Relaxed point defects in CdAlInO4 (P4122)

Each is one defect in a periodic cell, named by the atoms that it adds and removes. Nearby atoms may have rearranged, and its site needn't be the most stable one. Unless it was free, the lattice is the bulk crystal's, which may come from another functional.

O in place of one Cd atom (Al16Cd15In16O65, charge +2), loosely relaxed in r2SCAN:
112
Lattice="6.2382 6.2382 -8.6629 6.2382 -6.2382 -8.6629 -6.2382 6.2382 -8.6629" pbc="T T T"
Al 4.728 6.115 -23.772
O 6.048 4.772 -23.6
O 4.759 6.046 -21.882
O 4.794 3.41 -21.656
O 7.646 3.583 -21.704
Al 6.114 4.734 -21.713
Cd 4.639 7.796 -20.573
O 6.411 4.971 -19.863
In 7.697 3.168 -19.527
O 2.763 4.81 -19.497
O 2.752 7.625 -19.494
O 6.411 1.459 -19.268
Cd 4.687 4.665 -18.461
O 7.698 0.173 -17.562
O 1.375 6.325 -17.572
O 4.858 2.795 -17.356
O 7.708 2.829 -17.365
In 3.125 1.406 -17.316
Al 6.273 1.468 -17.346
In 9.401 1.456 -17.295
O 1.374 2.719 -17.328
In 3.098 7.631 -17.332
O 1.385 8.991 -17.336
O 4.897 0.131 -17.125
O 4.833 6.343 -17.102
O 11.217 0.176 -16.96
Cd 1.549 10.882 -16.258
Cd 1.591 4.611 -16.241
Cd 7.821 4.643 -16.171
O 6.177 1.422 -15.431
O -0.129 7.621 -15.41
O 3.462 -1.387 -15.208
O 9.642 -1.44 -15.171
Al 4.853 0.016 -15.198
O 3.532 1.394 -15.221
In 4.805 3.114 -15.167
O 3.46 4.832 -15.161
Al -1.423 6.23 -15.159
Al 4.8 6.227 -15.179
O 3.457 7.648 -15.171
In -1.47 9.297 -15.173
O 9.824 1.411 -15.122
In -1.388 3.161 -15.099
O 6.117 -1.39 -14.933
O 0.094 1.238 -14.892
O -0.104 4.845 -14.899
O 6.104 4.83 -14.914
O 1.196 1.2 -14.057
Cd 7.852 1.578 -14.068
Cd 1.576 7.86 -14.105
O 4.837 -0.095 -13.266
O 4.832 6.106 -13.253
O 1.226 0.081 -13.2
O -1.393 6.125 -13.227
In 3.15 -1.378 -13.079
O 4.809 -2.753 -13.03
O 7.604 -2.791 -12.999
In 9.288 -1.47 -12.991
Al 6.22 -1.416 -13.009
O -1.381 3.47 -12.964
O 4.83 3.466 -13.004
O 7.651 3.46 -12.995
In -3.118 4.82 -12.976
In 3.12 4.811 -13.003
Al 6.229 4.798 -12.995
Al 0.011 4.86 -12.966
O 1.398 3.551 -12.95
O 7.614 -0.125 -12.757
O 1.422 6.177 -12.743
Cd 4.637 7.827 -12.003
Cd 4.61 1.597 -11.923
Cd -1.588 7.782 -11.857
O 6.328 -1.419 -11.081
O 6.344 4.836 -11.07
O 0.13 4.903 -11.041
O 2.755 -1.294 -10.95
In 7.661 -3.12 -10.84
Al 7.631 -0.01 -10.827
O 2.721 1.391 -10.833
In 1.409 3.138 -10.845
In 7.631 3.101 -10.832
O -3.471 4.822 -10.838
O 2.801 4.868 -10.817
Al 1.467 6.276 -10.816
O -3.482 7.635 -10.816
O 2.828 7.707 -10.801
Al 1.412 0.043 -10.669
O 0.109 1.396 -10.578
O 6.323 1.381 -10.593
Cd 4.637 -1.596 -9.752
Cd -1.593 4.644 -9.749
Cd 4.671 4.691 -9.705
Al 6.271 -4.825 -8.852
O -4.854 6.346 -8.932
O 1.384 0.104 -8.847
In 3.113 1.427 -8.658
Al 6.224 1.398 -8.675
O -1.423 2.764 -8.67
O 1.394 2.762 -8.686
O 4.807 2.77 -8.667
O 4.935 -3.484 -8.56
Al -0.029 1.431 -8.649
O 4.814 0.096 -8.423
Cd 1.534 4.654 -7.638
O -0.136 1.392 -6.745
O 3.476 -1.418 -6.469
O 3.443 1.375 -6.502
In -1.424 3.123 -6.528
Cd 1.561 1.567 -5.422
O 1.39 -0.132 -4.101
Al 1.43 -0.027 -2.194
O 0.097 1.386 -2.002

O in place of one Cd atom (Al16Cd15In16O65, charge -2), loosely relaxed in r2SCAN:
112
Lattice="6.2382 6.2382 -8.6629 6.2382 -6.2382 -8.6629 -6.2382 6.2382 -8.6629" pbc="T T T"
Al 4.85 6.247 -23.827
O 6.105 4.809 -23.586
O 4.814 6.102 -21.901
O 7.661 3.448 -21.692
O 4.824 3.452 -21.668
Al 6.259 4.849 -21.666
In 3.118 4.814 -21.65
O 6.336 4.787 -19.723
In 7.688 3.101 -19.549
O 2.779 4.815 -19.487
O 2.772 7.621 -19.472
Cd 4.654 4.623 -18.376
O 1.395 6.291 -17.528
Al 6.261 1.401 -17.366
O 7.672 2.751 -17.396
Al -0.005 1.401 -17.275
In 9.369 1.402 -17.335
O 4.856 2.733 -17.344
O 1.396 2.762 -17.331
Al 0.002 7.618 -17.32
In 3.121 7.603 -17.316
O 1.407 8.981 -17.312
In 3.091 1.384 -17.206
O 4.904 0.083 -17.124
O 11.044 0.066 -17.117
O 4.888 6.365 -17.113
Cd 7.85 4.615 -16.293
Cd 1.608 4.527 -16.068
O 6.225 1.378 -15.452
O -0.146 1.355 -15.43
O -0.133 7.619 -15.403
O 3.613 4.883 -15.275
O 3.507 -1.424 -15.199
Al 4.874 0.007 -15.191
O 3.599 1.344 -15.179
O 9.688 1.384 -15.171
In 4.819 3.071 -15.152
Al -1.456 6.222 -15.175
Al 4.893 6.229 -15.199
O 3.487 7.632 -15.165
In -1.419 9.347 -15.162
O 9.693 -1.429 -15.149
In -1.33 3.051 -15.094
O 6.158 -1.42 -14.917
O 6.195 4.833 -14.916
O -0.182 4.869 -14.889
Cd 7.848 1.58 -14.052
Cd 1.584 7.802 -14.091
O 2.043 3.31 -13.872
O 4.886 6.151 -13.26
O 4.895 -0.115 -13.248
O -1.463 6.17 -13.227
In 3.077 -1.284 -13.064
In 3.181 4.866 -13.077
O 7.64 -2.791 -12.958
O 4.806 -2.745 -13.011
Al 6.235 -1.428 -12.982
O 0.877 3.256 -12.966
O -1.572 3.507 -12.953
O 4.898 3.493 -13
O 7.634 3.457 -12.963
Al 6.253 4.813 -12.993
Al -0.122 4.859 -12.979
O 1.372 6.053 -12.793
O 1.362 -0.137 -12.732
O 7.641 -0.129 -12.733
Cd -1.564 1.582 -11.951
Cd 4.618 1.602 -11.971
Cd -1.616 7.854 -11.856
O 6.352 -1.415 -11.061
O 0.084 4.841 -11.072
O 6.346 4.834 -11.063
O 2.786 -1.42 -10.855
Al 1.404 -0.023 -10.881
In 1.385 3.064 -10.887
O 2.75 4.755 -10.94
Al 1.421 6.2 -10.866
O 2.788 7.59 -10.871
In 7.657 -3.13 -10.784
Al 7.655 -0.027 -10.804
O 2.776 1.404 -10.831
In 7.649 3.102 -10.811
O -3.496 4.827 -10.82
O -3.471 7.626 -10.761
O 6.343 -4.853 -10.568
O 0.092 1.366 -10.582
O 6.34 1.372 -10.58
O 0.143 7.614 -10.631
Cd 4.612 4.624 -9.782
Cd 4.641 -1.614 -9.743
Cd -1.618 4.627 -9.749
O 1.433 6.317 -8.958
O 1.41 0.102 -8.931
O -4.858 6.325 -8.895
O 4.815 -3.477 -8.655
Al 0.009 1.419 -8.692
In 3.118 1.402 -8.695
O -1.412 2.758 -8.658
O 1.406 2.772 -8.709
O 4.831 2.756 -8.664
O 4.828 0.1 -8.429
Cd 1.597 4.645 -7.604
Cd -4.653 4.658 -7.544
O -0.081 1.406 -6.762
O 3.457 -1.43 -6.499
O 3.444 1.398 -6.53
In -1.418 3.114 -6.497
Cd 1.594 1.593 -5.408
In 3.059 -1.397 -4.348
O 1.386 -0.095 -4.066
Cd -1.56 1.621 -3.263
Al 1.407 -0.008 -2.128

O in place of one Cd atom (Al16Cd15In16O65, charge +1, atomic moments summing to 0.9 μB), loosely relaxed in r2SCAN:
112
Lattice="6.2382 6.2382 -8.6629 6.2382 -6.2382 -8.6629 -6.2382 6.2382 -8.6629" pbc="T T T"
Al 4.729 6.12 -23.77
O 6.043 4.766 -23.605
O 4.755 6.046 -21.879
O 4.794 3.408 -21.655
O 7.647 3.582 -21.702
Al 6.116 4.736 -21.715
Cd 4.641 7.799 -20.575
O 6.419 4.963 -19.861
In 7.701 3.164 -19.529
O 2.766 4.812 -19.492
O 2.752 7.624 -19.49
O 6.416 1.466 -19.264
Cd 4.695 4.66 -18.452
O 7.705 0.176 -17.568
O 1.374 6.326 -17.572
O 4.872 2.793 -17.353
O 7.719 2.837 -17.37
In 3.131 1.402 -17.284
Al 6.278 1.465 -17.342
In 9.4 1.46 -17.301
O 1.379 2.722 -17.323
In 3.098 7.631 -17.332
O 1.384 8.99 -17.337
O 4.911 0.129 -17.125
O 4.837 6.349 -17.104
O 11.201 0.184 -16.962
Cd 1.552 10.881 -16.255
Cd 1.593 4.611 -16.233
Cd 7.818 4.646 -16.17
O 6.199 1.424 -15.434
O -0.133 7.619 -15.413
O 3.46 -1.393 -15.211
O 9.64 -1.44 -15.172
Al 4.852 0.034 -15.2
O 3.543 1.388 -15.207
In 4.794 3.105 -15.153
O 3.467 4.842 -15.176
Al -1.426 6.227 -15.159
Al 4.806 6.226 -15.174
O 3.459 7.653 -15.179
In -1.477 9.295 -15.171
O 9.816 1.411 -15.128
In -1.386 3.157 -15.086
O 6.12 -1.388 -14.93
O 0.057 1.213 -14.916
O 6.108 4.832 -14.911
O -0.107 4.851 -14.908
O 1.164 1.165 -14.079
Cd 7.852 1.583 -14.059
Cd 1.578 7.858 -14.103
O 4.847 -0.099 -13.257
O 4.83 6.109 -13.255
O 1.202 0.066 -13.21
O -1.392 6.125 -13.233
In 3.149 -1.373 -13.083
O 4.808 -2.751 -13.032
O 7.605 -2.798 -12.989
In 9.289 -1.473 -12.991
Al 6.219 -1.42 -13.006
O -1.399 3.468 -12.957
O 1.386 3.543 -12.964
O 4.837 3.472 -12.994
O 7.653 3.464 -12.984
In -3.113 4.821 -12.972
In 3.103 4.798 -13.017
Al 6.224 4.807 -12.994
Al 0.027 4.854 -12.969
O 7.614 -0.13 -12.75
O 1.423 6.196 -12.738
Cd 4.645 7.826 -12.006
Cd 4.612 1.602 -11.933
Cd -1.582 7.772 -11.85
O 6.332 -1.424 -11.074
O 6.346 4.84 -11.063
O 2.758 -1.297 -10.95
O 0.128 4.913 -11.045
In 1.403 3.137 -10.883
In 7.667 -3.126 -10.83
Al 7.632 -0.011 -10.826
O 2.725 1.385 -10.84
In 7.632 3.102 -10.831
O -3.475 4.82 -10.828
O 2.796 4.874 -10.818
Al 1.465 6.279 -10.826
O -3.475 7.634 -10.798
O 2.839 7.717 -10.8
Al 1.413 0.042 -10.673
O 0.108 1.39 -10.584
O 6.323 1.379 -10.591
Cd -1.586 4.65 -9.751
Cd 4.636 -1.599 -9.75
Cd 4.661 4.696 -9.709
O 1.386 0.106 -8.852
O -4.854 6.347 -8.92
Al 6.274 -4.823 -8.835
Al -0.027 1.438 -8.66
In 3.108 1.432 -8.669
Al 6.222 1.398 -8.675
O -1.425 2.763 -8.674
O 1.393 2.767 -8.707
O 4.808 2.77 -8.67
O 4.934 -3.481 -8.554
O 4.807 0.098 -8.427
Cd 1.527 4.659 -7.651
O -0.133 1.401 -6.753
O 3.477 -1.42 -6.47
O 3.434 1.372 -6.51
In -1.425 3.13 -6.53
Cd 1.554 1.562 -5.418
O 1.397 -0.129 -4.089
Al 1.434 -0.024 -2.181
O 0.099 1.388 -1.99

O in place of one Cd atom (Al16Cd15In16O65, charge -1, atomic moments summing to 0.9 μB), loosely relaxed in r2SCAN:
112
Lattice="6.2382 6.2382 -8.6629 6.2382 -6.2382 -8.6629 -6.2382 6.2382 -8.6629" pbc="T T T"
Al 4.85 6.251 -23.831
O 6.107 4.819 -23.582
O 4.815 6.115 -21.903
O 7.648 3.444 -21.686
O 4.819 3.461 -21.667
Al 6.253 4.857 -21.663
O 6.331 4.794 -19.72
In 7.668 3.092 -19.552
O 2.768 4.829 -19.494
O 2.778 7.637 -19.476
Cd 4.641 4.632 -18.398
O 1.401 6.326 -17.547
Al 6.246 1.386 -17.373
In 9.36 1.382 -17.354
O 4.857 2.747 -17.351
O 7.658 2.724 -17.404
Al -0.011 1.405 -17.293
O 1.389 2.78 -17.342
Al 0.005 7.636 -17.322
In 3.118 7.641 -17.316
O 1.406 9.003 -17.314
In 3.086 1.406 -17.232
O 4.873 0.089 -17.12
O 11.046 0.069 -17.123
O 4.853 6.35 -17.087
Cd 7.842 4.592 -16.291
Cd 1.597 4.597 -16.175
O 6.203 1.378 -15.454
O -0.151 1.372 -15.44
O -0.119 7.611 -15.399
O 3.495 -1.4 -15.186
O 9.704 -1.427 -15.153
Al 4.849 0.019 -15.182
O 3.563 1.397 -15.181
O 9.677 1.384 -15.189
In 4.84 3.086 -15.168
O 3.534 4.876 -15.17
Al -1.438 6.219 -15.176
Al 4.866 6.243 -15.179
O 3.48 7.641 -15.157
In -1.415 9.344 -15.154
In -1.368 3.057 -15.149
O 6.139 -1.401 -14.914
O -0.145 4.836 -14.891
O 6.164 4.832 -14.928
Cd 7.839 1.579 -14.066
Cd 1.586 7.795 -14.075
O 2.042 3.12 -13.834
O 4.873 -0.095 -13.251
O -1.44 6.162 -13.233
O 4.914 6.175 -13.245
In 3.067 -1.291 -13.05
O 7.633 -2.777 -12.974
O 4.801 -2.728 -13.009
Al 6.226 -1.411 -12.986
In 9.353 -1.419 -12.995
O 0.993 3.164 -12.974
O -1.512 3.497 -12.982
O 4.887 3.502 -12.997
O 7.643 3.458 -12.978
Al 6.276 4.821 -13.001
Al -0.14 4.858 -13.003
In 3.253 4.902 -13.013
O 1.405 5.976 -12.828
O 1.361 -0.127 -12.722
O 7.637 -0.117 -12.74
Cd -1.562 1.58 -11.937
Cd 4.624 1.603 -11.948
Cd -1.631 7.862 -11.874
O 6.349 -1.398 -11.066
O 0.112 4.778 -11.119
O 6.355 4.842 -11.074
Al 1.401 -0.029 -10.866
O 2.768 4.73 -10.931
Al 1.421 6.186 -10.876
O 2.771 7.564 -10.9
In 7.653 -3.124 -10.809
O 2.77 -1.428 -10.843
Al 7.655 -0.009 -10.818
O 2.777 1.401 -10.805
In 1.415 3.065 -10.763
In 7.655 3.112 -10.814
O -3.476 4.827 -10.834
O -3.474 7.639 -10.778
O 6.349 -4.85 -10.58
O 0.098 1.38 -10.562
O 6.344 1.389 -10.582
O 0.129 7.578 -10.648
Cd 4.637 -1.609 -9.761
Cd -1.603 4.634 -9.752
Cd 4.653 4.61 -9.759
O 1.415 6.29 -8.973
O 1.397 0.091 -8.911
O -4.855 6.338 -8.905
O 4.798 -3.486 -8.691
Al 0.001 1.4 -8.658
In 3.122 1.373 -8.659
O 4.825 2.745 -8.654
O -1.403 2.763 -8.652
O 1.411 2.754 -8.642
O 4.848 0.09 -8.423
Cd 1.594 4.654 -7.563
Cd -4.655 4.677 -7.546
O -0.1 1.401 -6.742
O 3.466 -1.428 -6.509
O 3.459 1.388 -6.513
In -1.419 3.128 -6.489
Cd 1.593 1.599 -5.411
In 3.074 -1.408 -4.358
O 1.406 -0.101 -4.081
Cd -1.559 1.656 -3.248
Al 1.42 0.001 -2.142

O in place of one Al atom (Al15Cd16In16O65, charge +1, atomic moments summing to 1.7 μB), loosely relaxed in r2SCAN:
112
Lattice="6.2382 6.2382 -8.6629 6.2382 -6.2382 -8.6629 -6.2382 6.2382 -8.6629" pbc="T T T"
Al 4.803 6.209 -23.681
O 6.12 4.84 -23.505
O 4.807 6.097 -21.821
O 4.809 3.456 -21.632
O 7.641 3.46 -21.628
Al 6.232 4.801 -21.6
O 6.336 4.841 -19.709
In 7.633 3.128 -19.468
O 2.76 4.86 -19.507
O 2.765 7.654 -19.499
O 6.352 1.381 -19.241
Cd 4.617 4.653 -18.397
O 1.387 6.38 -17.583
O 1.669 2.909 -17.36
O 1.401 9.022 -17.356
Al 6.236 1.419 -17.326
In 3.144 1.48 -17.331
In 9.329 1.484 -17.322
O 4.869 2.778 -17.324
O 7.602 2.779 -17.327
In 3.119 7.656 -17.34
O 4.813 0.116 -17.092
O 4.836 6.363 -17.088
O 11.332 -0.062 -17.035
Cd 1.601 4.71 -16.23
Cd 1.575 10.754 -16.114
O 6.12 1.382 -15.41
O -0.1 7.654 -15.397
O 3.457 -1.398 -15.151
O 9.729 -1.409 -15.163
Al 4.82 -0.004 -15.164
O 9.71 1.314 -15.219
O 3.471 1.398 -15.185
In -1.404 3.143 -15.244
In 4.84 3.128 -15.184
O 3.487 4.843 -15.153
Al 4.824 6.243 -15.176
Al -1.41 6.25 -15.153
O 3.459 7.657 -15.172
In -1.42 9.345 -15.131
O -0.196 1.373 -15.015
O 6.119 -1.4 -14.917
O 6.136 4.842 -14.942
O -0.103 4.853 -14.914
Cd 7.837 1.568 -14.107
Cd 1.589 7.82 -14.06
Cd 1.696 1.599 -14.007
O 4.851 6.124 -13.259
O 4.828 -0.114 -13.247
O -1.387 6.128 -13.226
Al 6.242 4.801 -13.051
O 4.814 -2.759 -13.011
O 7.632 -2.776 -12.959
In 3.111 -1.41 -12.975
Al 6.227 -1.417 -12.99
In 9.325 -1.443 -12.971
O -1.397 3.463 -13.031
O 1.42 3.479 -12.977
O 4.832 3.46 -13.024
O 7.664 3.456 -13.02
In -3.09 4.795 -13.02
Al 0.007 4.821 -12.998
In 3.124 4.827 -13.012
O 7.622 -0.111 -12.762
O 1.382 -0.114 -12.73
O 1.406 6.124 -12.742
Cd 4.541 7.838 -11.978
Cd -1.585 1.618 -11.893
Cd 4.645 1.582 -11.927
Cd -1.602 7.807 -11.883
O 6.338 -1.385 -11.073
O 0.116 4.838 -11.071
O 6.354 4.84 -11.146
In 7.655 3.106 -10.858
O 2.747 -1.395 -10.835
Al 1.41 0.004 -10.813
Al 7.644 0.012 -10.836
O 2.775 1.418 -10.817
In 1.413 3.122 -10.818
O -3.493 4.829 -10.828
O 2.778 4.84 -10.836
Al 1.415 6.234 -10.824
O -3.476 7.555 -10.771
O 2.762 7.637 -10.805
In 7.638 -3.096 -10.747
O 0.112 1.404 -10.578
O 6.335 1.416 -10.592
Cd 4.659 4.515 -9.876
Cd 4.633 -1.534 -9.755
Cd -1.592 4.651 -9.757
O -5.085 6.177 -8.954
O 1.397 0.124 -8.901
O 1.423 6.356 -8.896
O 6.237 -5.47 -8.666
Al -0.002 1.423 -8.662
Al 6.237 1.429 -8.663
O -1.414 2.779 -8.663
O 1.41 2.779 -8.663
O 4.573 -3.336 -8.628
In 3.115 1.418 -8.65
O 4.834 2.783 -8.633
O 4.847 0.142 -8.406
Cd 1.617 -1.585 -7.593
Cd 1.588 4.652 -7.57
O -0.117 1.404 -6.746
O 3.474 -1.377 -6.483
O 3.47 1.416 -6.49
In -1.416 3.122 -6.506
Cd 1.58 1.617 -5.433
O 1.428 -0.141 -4.168
Al 1.433 -0.029 -2.307
O 0.191 1.372 -2.304

O in place of one Al atom (Al15Cd16In16O65, charge -1), loosely relaxed in r2SCAN:
112
Lattice="6.2382 6.2382 -8.6629 6.2382 -6.2382 -8.6629 -6.2382 6.2382 -8.6629" pbc="T T T"
Al 4.867 6.26 -23.628
O 6.142 4.82 -23.46
O 4.784 6.037 -21.751
O 4.815 3.424 -21.615
O 7.642 3.442 -21.588
Al 6.221 4.784 -21.563
O 6.339 4.819 -19.665
O 2.73 4.858 -19.499
O 2.772 7.668 -19.503
In 7.654 3.116 -19.436
Cd 4.581 4.635 -18.397
O 1.383 6.405 -17.584
O 1.664 2.937 -17.381
O 1.398 9.05 -17.352
Al 6.224 1.405 -17.323
In 9.36 1.44 -17.301
In 3.073 1.456 -17.33
O 4.852 2.758 -17.334
O 7.604 2.755 -17.305
In 3.117 7.673 -17.35
O 4.794 0.106 -17.094
O 4.83 6.363 -17.098
O 11.301 -0.087 -16.96
Cd 1.608 4.715 -16.252
Cd 1.534 10.858 -16.165
O 6.101 1.374 -15.415
O -0.099 7.664 -15.393
O 3.43 -1.403 -15.158
Al 4.793 -0.001 -15.173
O 9.696 1.314 -15.201
O 3.454 1.39 -15.185
In -1.309 3.088 -15.247
In 4.813 3.118 -15.204
O 3.484 4.845 -15.163
Al 4.821 6.234 -15.183
O 3.451 7.656 -15.183
O 9.746 -1.394 -15.145
Al -1.401 6.242 -15.146
In -1.419 9.357 -15.111
O 6.132 4.82 -14.978
O 6.096 -1.388 -14.933
O -0.226 1.393 -14.899
O -0.073 4.871 -14.906
Cd 7.83 1.558 -14.132
Cd 1.59 7.829 -14.056
Cd 1.646 1.592 -14.016
O 4.81 -0.104 -13.252
O 4.857 6.115 -13.284
O -1.368 6.13 -13.231
Al 6.256 4.788 -13.083
O 4.796 -2.747 -13.021
O 7.629 -2.716 -13.023
In 3.097 -1.409 -12.973
Al 6.218 -1.403 -12.998
In 9.321 -1.444 -12.959
O 4.831 3.449 -13.046
O 7.652 3.414 -13.027
O -1.375 3.489 -12.993
O 1.446 3.493 -12.955
In -3.071 4.757 -13.041
Al 0.021 4.824 -12.993
In 3.139 4.837 -13.008
O 7.604 -0.087 -12.758
O 1.381 -0.132 -12.692
O 1.419 6.133 -12.73
Cd -1.56 1.613 -11.944
Cd 4.64 1.588 -11.928
Cd -1.587 7.789 -11.872
Cd 4.593 7.831 -11.929
O 6.338 4.842 -11.182
O 6.32 -1.358 -11.086
O 0.128 4.844 -11.055
In 7.65 3.128 -10.867
O -3.499 4.838 -10.852
In 7.593 -3.12 -10.769
O 2.752 -1.399 -10.813
Al 1.412 -0.009 -10.794
Al 7.638 0.018 -10.841
O 2.781 1.415 -10.794
In 1.417 3.12 -10.814
O 2.793 4.834 -10.825
Al 1.429 6.233 -10.81
O -3.433 7.552 -10.781
O 2.774 7.62 -10.791
O 0.117 1.4 -10.569
O 6.331 1.434 -10.589
O 0.128 7.61 -10.568
Cd 4.687 4.57 -9.843
Cd -1.61 4.659 -9.775
Cd 4.641 -1.536 -9.738
O -5.077 6.207 -9.042
O 1.399 0.119 -8.881
O 1.419 6.335 -8.884
O 6.153 -5.47 -8.776
Al -0.003 1.42 -8.657
Al 6.234 1.449 -8.659
O -1.411 2.787 -8.661
O 1.407 2.783 -8.654
O 4.556 -3.335 -8.639
In 3.114 1.421 -8.625
O 4.83 2.796 -8.625
O 4.852 0.155 -8.403
Cd 1.654 -1.604 -7.577
Cd 1.604 4.651 -7.535
O -0.121 1.402 -6.746
O 3.525 -1.412 -6.502
O 3.459 1.416 -6.472
In -1.426 3.124 -6.5
Cd 1.545 1.612 -5.348
O 1.477 -0.227 -4.253
O 0.3 1.432 -2.557
Al 1.403 0.028 -2.374

O in place of one Al atom (Al15Cd16In16O65, charge -3), loosely relaxed in r2SCAN:
112
Lattice="6.2382 6.2382 -8.6629 6.2382 -6.2382 -8.6629 -6.2382 6.2382 -8.6629" pbc="T T T"
Al 4.739 6.187 -23.818
O 6.078 4.79 -23.552
O 4.784 6.067 -21.88
O 4.806 3.435 -21.67
O 7.603 3.445 -21.621
Al 6.178 4.79 -21.629
O 6.276 4.813 -19.696
O 2.765 4.951 -19.61
O 2.765 7.67 -19.519
In 7.623 3.11 -19.45
Cd 4.469 4.527 -18.355
O 2.247 3.263 -17.599
O 1.374 6.366 -17.593
In 3.1 7.642 -17.358
O 1.392 9.013 -17.352
In 3.04 1.384 -17.306
Al 6.249 1.373 -17.315
In 9.419 1.385 -17.343
O 4.936 2.703 -17.3
O 7.635 2.712 -17.327
O 4.863 0.074 -17.064
O 4.816 6.329 -17.11
O 10.881 -0.041 -16.951
Cd 7.875 4.595 -16.292
Cd 1.546 4.638 -16.194
Cd 1.496 10.935 -16.244
O 0.628 2.102 -15.923
O 6.141 1.342 -15.385
O -0.123 7.66 -15.419
In -1.336 3.123 -15.284
Al 4.814 -0.024 -15.168
O 3.525 1.373 -15.153
In 4.844 3.104 -15.203
Al 4.817 6.219 -15.183
Al -1.429 6.26 -15.172
O 3.44 7.629 -15.187
In -1.452 9.346 -15.169
O 9.62 -1.482 -15.094
O 3.424 -1.432 -15.144
O 9.713 1.411 -15.131
O 3.487 4.837 -15.141
O 6.141 4.833 -14.967
O 6.091 -1.43 -14.919
O -0.197 1.291 -14.86
O -0.115 4.913 -14.923
Cd 7.846 1.575 -14.106
Cd 1.568 7.831 -14.079
Cd 1.778 1.61 -13.932
O -1.384 6.14 -13.26
O 4.863 6.128 -13.266
O 4.796 -0.141 -13.228
O -1.364 3.472 -13.078
O 4.782 -2.785 -13.006
O 7.596 -2.763 -13.009
In 3.071 -1.443 -13.001
Al 6.206 -1.433 -12.995
In 9.302 -1.439 -13.001
O 7.617 3.437 -13.04
O 1.427 3.506 -12.971
O 4.828 3.461 -13.038
Al -0.007 4.832 -13.015
In 3.141 4.846 -12.996
Al 6.261 4.811 -13.045
O 7.559 -0.099 -12.784
O 1.399 6.128 -12.759
O 1.344 -0.147 -12.732
Cd -1.597 1.601 -12.001
Cd 4.648 1.595 -11.942
Cd -1.555 7.81 -11.914
O 6.343 -1.39 -11.09
O 0.098 4.84 -11.079
O 6.371 4.831 -11.136
O -3.393 4.718 -11.004
O 2.708 -1.393 -10.85
Al 7.643 0.013 -10.866
O 2.745 1.406 -10.853
In 7.659 3.129 -10.861
O -3.407 7.61 -10.909
O 2.754 7.631 -10.856
In 7.652 -3.147 -10.817
Al 1.354 -0.024 -10.83
In 1.394 3.133 -10.829
O 2.785 4.824 -10.846
Al 1.425 6.231 -10.834
O 0.082 1.399 -10.605
O 6.333 1.413 -10.611
O 0.128 7.6 -10.59
Cd 4.631 -1.499 -9.822
Cd -1.653 4.68 -9.753
Cd 4.725 4.716 -9.76
O -4.503 6.101 -9.096
O 1.379 0.111 -8.916
O 1.401 6.322 -8.925
Al -0.033 1.401 -8.682
In 3.1 1.425 -8.686
Al 6.234 1.442 -8.685
O -1.428 2.764 -8.669
O 1.379 2.763 -8.685
O 4.812 2.783 -8.682
O 4.411 -3.197 -8.626
O 4.834 0.159 -8.437
Cd 1.559 4.654 -7.592
O -0.133 1.391 -6.763
O 3.475 -1.351 -6.515
O 3.433 1.416 -6.526
In -1.455 3.102 -6.504
Cd 1.553 1.587 -5.381
In 3.139 -1.462 -4.42
O 1.436 -0.178 -4.183
Cd -1.569 1.576 -3.194
Al 1.468 0.02 -2.228
O 0.253 1.392 -2.202
